Relaxed structures: Ag(001) on VC(001) (rock salt structure)

The metal film is strained to fit the substrate, and the learned potential PET-MAD placed it. DFT then relaxed the substrate's upper half and the film's two nearest planes, with the rest of the film rigid.

The substrate's slab alone (36 C and 36 V atoms), relaxed in r2SCAN+rVV10:
72
Lattice="8.7786 0 0 0 8.7786 0 0 0 26.0965" pbc="T T F"
C 1.462 1.463 5.5
C 4.389 1.463 5.5
C 7.315 1.463 5.5
C 1.462 4.389 5.5
C 4.389 4.389 5.5
C 7.315 4.389 5.5
C 1.462 7.315 5.5
C 4.389 7.315 5.5
C 7.315 7.315 5.5
V 0 0 5.676
V 2.926 0 5.676
V 5.852 0 5.676
V 0 2.926 5.676
V 2.926 2.926 5.676
V 5.852 2.926 5.676
V 0 5.852 5.676
V 2.926 5.852 5.676
V 5.852 5.852 5.676
C 0 0 7.616
C 2.926 0 7.616
C 5.852 0 7.616
V 1.463 1.463 7.616
V 4.389 1.463 7.616
V 7.315 1.463 7.616
C 0 2.926 7.616
C 2.926 2.926 7.616
C 5.852 2.926 7.616
V 1.463 4.389 7.616
V 4.389 4.389 7.616
V 7.315 4.389 7.616
C 0 5.853 7.616
C 2.926 5.853 7.616
C 5.852 5.853 7.616
V 1.463 7.315 7.616
V 4.389 7.315 7.616
V 7.315 7.315 7.616
V 0.001 0.001 9.634
V 2.927 0.001 9.634
V 5.853 0.001 9.634
V 0.001 2.927 9.634
V 2.927 2.927 9.634
V 5.853 2.927 9.634
V 0.001 5.853 9.634
V 2.927 5.853 9.634
V 5.853 5.853 9.634
C 1.464 1.464 9.717
C 4.39 1.464 9.717
C 7.316 1.464 9.717
C 1.464 4.39 9.717
C 4.39 4.39 9.717
C 7.316 4.39 9.717
C 1.464 7.316 9.717
C 4.39 7.316 9.717
C 7.316 7.316 9.717
V 1.464 1.464 11.628
V 4.39 1.464 11.628
V 7.316 1.464 11.628
V 1.464 4.39 11.628
V 4.39 4.39 11.628
V 7.316 4.39 11.628
V 1.464 7.316 11.628
V 4.39 7.316 11.628
V 7.316 7.316 11.628
C 0 0.001 11.796
C 2.927 0.001 11.796
C 5.853 0.001 11.796
C 0 2.927 11.796
C 2.927 2.927 11.796
C 5.853 2.927 11.796
C 0 5.853 11.796
C 2.927 5.853 11.796
C 5.853 5.853 11.796

The strained film alone (40 Ag atoms), relaxed in r2SCAN+rVV10:
40
Lattice="8.7786 0 0 0 8.7786 0 0 0 26.0965" pbc="T T F"
Ag 4.71 0.613 13.851
Ag 7.344 1.491 13.851
Ag 1.199 2.369 13.851
Ag 3.832 3.247 13.851
Ag 6.466 4.125 13.851
Ag 0.321 5.002 13.851
Ag 2.955 5.88 13.851
Ag 5.588 6.758 13.851
Ag 8.222 7.636 13.851
Ag 2.077 8.514 13.851
Ag 0.323 0.613 15.992
Ag 2.956 1.491 15.992
Ag 5.59 2.369 15.992
Ag 8.223 3.246 15.992
Ag 2.078 4.124 15.992
Ag 4.712 5.002 15.992
Ag 7.346 5.88 15.992
Ag 1.2 6.758 15.992
Ag 3.834 7.636 15.992
Ag 6.468 8.514 15.992
Ag 4.714 0.613 18.174
Ag 7.347 1.49 18.174
Ag 1.202 2.368 18.174
Ag 3.836 3.246 18.174
Ag 6.47 4.124 18.174
Ag 0.324 5.002 18.174
Ag 2.958 5.88 18.174
Ag 5.592 6.758 18.174
Ag 8.225 7.636 18.174
Ag 2.08 8.513 18.174
Ag 0.324 0.613 20.212
Ag 2.958 1.49 20.212
Ag 5.592 2.368 20.212
Ag 8.225 3.246 20.212
Ag 2.08 4.124 20.212
Ag 4.714 5.002 20.212
Ag 7.347 5.88 20.212
Ag 1.202 6.758 20.212
Ag 3.836 7.636 20.212
Ag 6.47 8.513 20.212
